Relaxed structures: Pnma Fe3C(010) on R-3c Al2O3(01-12)

1 cell of Fe3C(010) on 1 of Al2O3(01-12), with [001] along [2-1-10]; the film is strained by +4.6% and −1.0% in the plane and −2.0% along its normal. The learned potential PET-MAD placed the film on the substrate, for up to three pairs of terminations. DFT then relaxed up to 6 Å on each side of the interface, with the rest of the substrate held and the rest of the film rigid, and the same atoms of each slab alone.

The interface (20 Al, 8 C, 24 Fe and 30 O atoms), relaxed in r2SCAN+rVV10:
82
Lattice="4.7491 0 0 0 5.1145 0 0 0 43.2" pbc="T T F"
O 3.141 1.017 6.924
O 3.983 3.575 6.925
Al 4.614 0.123 7.332
Al 2.51 2.68 7.332
O 0.93 1.597 7.838
O 1.445 4.154 7.838
Al 2.357 0.474 8.613
Al 0.019 3.032 8.614
O 3.11 2.291 9.063
O 4.014 4.849 9.064
O 1.638 0.562 10.339
O 0.736 3.118 10.34
Al 2.376 2.348 10.725
Al 4.748 4.905 10.726
O 3.829 1.233 11.433
O 3.295 3.791 11.433
Al 2.375 0.119 12.141
Al 0 2.676 12.141
O 1.647 1.909 12.497
O 0.727 4.466 12.497
O 3.102 0.206 13.842
O 4.022 2.763 13.842
Al 2.375 1.996 14.197
Al 0 4.553 14.197
O 0.92 0.881 14.905
O 1.454 3.438 14.905
Al 0 2.323 15.613
Al 2.375 4.881 15.613
O 3.102 1.556 15.968
O 4.022 4.114 15.968
O 0.727 2.411 17.314
O 1.647 4.968 17.314
Al 2.375 1.643 17.669
Al 0 4.201 17.669
O 3.829 0.528 18.372
O 3.294 3.086 18.371
Al 0.001 1.969 19.083
Al 2.373 4.526 19.083
O 1.646 1.207 19.453
O 0.728 3.763 19.453
O 4.037 2.046 20.77
O 3.087 4.603 20.769
Al 2.397 1.286 21.145
Al 4.727 3.844 21.145
O 0.927 0.156 21.919
O 1.448 2.713 21.92
Al 0.017 1.638 22.6
Al 2.358 4.196 22.6
O 3.157 0.807 22.849
O 3.966 3.363 22.849
Fe 2.89 0.84 24.742
Fe 4.236 3.397 24.742
Fe 0.688 1.399 25.536
Fe 1.689 3.956 25.536
C 2.144 0.522 26.709
Fe 3.17 2.237 26.699
C 0.233 3.079 26.709
Fe 3.956 4.795 26.699
Fe 0.758 1.522 27.916
Fe 1.619 4.08 27.916
Fe 3.126 0.763 28.731
Fe 4 3.32 28.731
Fe 0.775 0.038 29.943
C 4.454 1.76 29.943
Fe 1.602 2.596 29.943
C 2.672 4.317 29.943
Fe 3.148 0.738 31.149
Fe 3.978 3.296 31.149
Fe 0.773 1.504 31.933
Fe 1.604 4.061 31.933
C 2.079 0.483 33.138
Fe 3.15 2.204 33.138
C 0.298 3.04 33.138
Fe 3.976 4.761 33.138
Fe 0.773 1.504 34.344
Fe 1.604 4.061 34.344
Fe 3.148 0.738 35.128
Fe 3.978 3.296 35.128
Fe 0.775 0.038 36.334
C 4.454 1.76 36.334
Fe 1.602 2.596 36.334
C 2.672 4.317 36.334

The slab of R-3c Al2O3(01-12) alone (20 Al and 30 O atoms), relaxed in r2SCAN+rVV10:
50
Lattice="4.7491 0 0 0 5.1145 0 0 0 30.24" pbc="T T F"
O 3.141 1.017 7.145
O 3.983 3.575 7.146
Al 4.614 0.123 7.553
Al 2.51 2.68 7.554
O 0.93 1.597 8.059
O 1.445 4.154 8.06
Al 2.357 0.474 8.834
Al 0.019 3.032 8.835
O 3.11 2.291 9.284
O 4.014 4.849 9.285
O 1.638 0.562 10.56
O 0.736 3.118 10.561
Al 2.376 2.348 10.946
Al 4.748 4.905 10.947
O 3.829 1.233 11.654
O 3.295 3.791 11.654
Al 2.375 0.119 12.362
Al 0 2.676 12.362
O 1.647 1.909 12.718
O 0.727 4.466 12.718
O 3.102 0.206 14.063
O 4.022 2.763 14.063
Al 2.375 1.996 14.418
Al 0 4.553 14.418
O 0.92 0.881 15.126
O 1.454 3.438 15.126
Al 0 2.323 15.834
Al 2.375 4.881 15.834
O 3.102 1.556 16.189
O 4.022 4.114 16.189
O 0.727 2.411 17.535
O 1.647 4.968 17.535
Al 2.375 1.643 17.89
Al 0 4.201 17.89
O 3.829 0.527 18.583
O 3.295 3.085 18.584
Al 4.748 1.968 19.296
Al 2.375 4.525 19.296
O 1.641 1.2 19.688
O 0.733 3.757 19.688
O 4.015 2.021 20.961
O 3.108 4.579 20.961
Al 2.358 1.283 21.411
Al 0.016 3.84 21.411
O 0.929 0.165 22.178
O 1.445 2.722 22.178
Al 4.615 1.639 22.693
Al 2.508 4.196 22.693
O 3.139 0.747 23.098
O 3.984 3.305 23.098

The strained slab of Pnma Fe3C(010) alone (8 C and 24 Fe atoms), relaxed in r2SCAN+rVV10:
32
Lattice="4.7491 0 0 0 5.1145 0 0 0 25.6" pbc="T T F"
Fe 3.04 0.887 6.991
Fe 4.085 3.442 6.992
Fe 0.75 1.504 7.799
Fe 1.628 4.062 7.799
Fe 3.183 2.277 8.924
Fe 3.945 4.835 8.923
C 2.137 0.566 9.024
C 0.24 3.123 9.025
Fe 0.746 1.549 10.179
Fe 1.632 4.107 10.178
Fe 3.113 0.811 10.979
Fe 4.013 3.368 10.979
Fe 0.775 0.071 12.197
C 4.454 1.792 12.197
Fe 1.602 2.628 12.197
C 2.672 4.349 12.197
Fe 3.148 0.771 13.403
Fe 3.978 3.328 13.403
Fe 0.773 1.536 14.187
Fe 1.604 4.093 14.187
C 2.079 0.515 15.392
Fe 3.15 2.236 15.392
C 0.298 3.072 15.392
Fe 3.976 4.794 15.392
Fe 0.773 1.536 16.598
Fe 1.604 4.093 16.598
Fe 3.148 0.771 17.382
Fe 3.978 3.328 17.382
Fe 0.775 0.071 18.588
C 4.454 1.792 18.588
Fe 1.602 2.628 18.588
C 2.672 4.349 18.588

The strained slab of Pnma Fe3C(010) alone (8 C and 24 Fe atoms), relaxed in r2SCAN+rVV10:
32
Lattice="4.7491 0 0 0 5.1145 0 0 0 25.6" pbc="T T F"
Fe 3.132 0.8 7.049
Fe 3.991 3.357 7.05
C 0.104 1.661 7.218
C 2.27 4.218 7.218
Fe 0.772 0.049 7.972
Fe 1.601 2.607 7.973
Fe 3.947 1.814 9.065
Fe 3.174 4.372 9.065
Fe 1.548 1.135 10.104
Fe 0.824 3.693 10.104
C 4.497 0.26 10.257
C 2.624 2.817 10.256
Fe 4.008 1.856 11.433
Fe 3.113 4.413 11.433
Fe 0.771 0.064 12.197
Fe 1.602 2.621 12.197
Fe 3.148 0.764 13.403
C 0.295 1.6 13.403
Fe 3.974 3.321 13.403
C 2.077 4.157 13.403
Fe 0.771 0.064 14.609
Fe 1.602 2.621 14.609
Fe 3.976 1.856 15.392
Fe 3.145 4.413 15.392
C 4.452 0.32 16.598
Fe 1.599 1.156 16.598
C 2.67 2.877 16.598
Fe 0.773 3.713 16.598
Fe 3.976 1.856 17.804
Fe 3.145 4.413 17.804
Fe 0.771 0.064 18.588
Fe 1.602 2.621 18.588

The interface (20 Al, 8 C, 24 Fe and 30 O atoms), relaxed in r2SCAN+rVV10:
82
Lattice="4.7491 0 0 0 5.1145 0 0 0 43.2" pbc="T T F"
O 3.141 1.017 6.853
O 3.983 3.575 6.855
Al 4.614 0.123 7.262
Al 2.51 2.68 7.262
O 0.93 1.597 7.768
O 1.445 4.154 7.768
Al 2.357 0.474 8.543
Al 0.019 3.032 8.544
O 3.11 2.291 8.992
O 4.014 4.849 8.993
O 1.638 0.562 10.269
O 0.736 3.118 10.27
Al 2.376 2.348 10.655
Al 4.748 4.905 10.656
O 3.829 1.233 11.363
O 3.295 3.791 11.363
Al 2.375 0.119 12.071
Al 0 2.676 12.071
O 1.647 1.909 12.426
O 0.727 4.466 12.426
O 3.102 0.206 13.771
O 4.022 2.763 13.771
Al 2.375 1.996 14.127
Al 0 4.553 14.127
O 0.92 0.881 14.835
O 1.454 3.438 14.835
Al 0 2.323 15.543
Al 2.375 4.881 15.543
O 3.102 1.556 15.898
O 4.022 4.114 15.898
O 0.727 2.411 17.243
O 1.647 4.968 17.243
Al 2.375 1.643 17.598
Al 0 4.201 17.598
O 3.83 0.527 18.303
O 3.292 3.088 18.301
Al 0.002 1.968 19.01
Al 2.368 4.526 19.012
O 1.646 1.206 19.384
O 0.722 3.762 19.384
O 4.039 2.043 20.7
O 3.086 4.604 20.701
Al 2.41 1.274 21.078
Al 4.711 3.83 21.079
O 0.925 0.142 21.836
O 1.447 2.701 21.834
Al 0.04 1.635 22.524
Al 2.334 4.191 22.525
O 3.161 0.808 22.818
O 3.965 3.368 22.82
Fe 3.115 2.243 24.509
Fe 4.01 4.801 24.508
Fe 0.814 1.521 25.415
Fe 1.562 4.079 25.414
C 2.566 0.625 25.712
C 4.56 3.183 25.711
Fe 3.093 2.26 26.804
Fe 4.033 4.817 26.805
Fe 1.627 0.45 27.57
Fe 0.75 3.007 27.569
Fe 3.947 1.152 28.8
C 2.112 2.018 28.772
Fe 3.179 3.71 28.8
C 0.265 4.575 28.772
Fe 1.604 0.447 30
Fe 0.773 3.004 30
Fe 3.148 2.239 30.784
Fe 3.979 4.796 30.784
C 2.672 0.702 31.989
Fe 0.776 1.538 31.989
C 4.454 3.26 31.989
Fe 1.602 4.096 31.989
Fe 3.148 2.239 33.195
Fe 3.979 4.796 33.195
Fe 1.604 0.447 33.979
Fe 0.773 3.004 33.979
Fe 3.976 1.147 35.185
C 2.079 1.983 35.185
Fe 3.15 3.704 35.185
C 0.298 4.54 35.185
Fe 1.604 0.447 36.39
Fe 0.773 3.004 36.39

The strained slab of Pnma Fe3C(010) alone (8 C and 24 Fe atoms), relaxed in r2SCAN+rVV10:
32
Lattice="4.7491 0 0 0 5.1145 0 0 0 25.6" pbc="T T F"
Fe 3.186 2.174 6.923
Fe 3.934 4.731 6.923
Fe 0.787 1.526 7.874
Fe 1.584 4.084 7.873
C 2.556 0.659 7.993
C 4.564 3.217 7.994
Fe 3.101 2.313 9.215
Fe 4.019 4.87 9.216
Fe 1.623 0.45 9.985
Fe 0.748 3.007 9.985
Fe 3.937 1.169 11.215
C 2.111 2.038 11.191
Fe 3.183 3.726 11.216
C 0.26 4.595 11.192
Fe 1.602 0.463 12.408
Fe 0.771 3.02 12.408
Fe 3.145 2.254 13.192
Fe 3.976 4.812 13.192
C 2.67 0.718 14.398
Fe 0.773 1.554 14.398
C 4.452 3.276 14.398
Fe 1.599 4.112 14.398
Fe 3.145 2.254 15.603
Fe 3.976 4.812 15.603
Fe 1.602 0.463 16.387
Fe 0.771 3.02 16.387
Fe 3.974 1.163 17.593
C 2.077 1.999 17.593
Fe 3.148 3.72 17.593
C 0.295 4.556 17.593
Fe 1.602 0.463 18.798
Fe 0.771 3.02 18.798
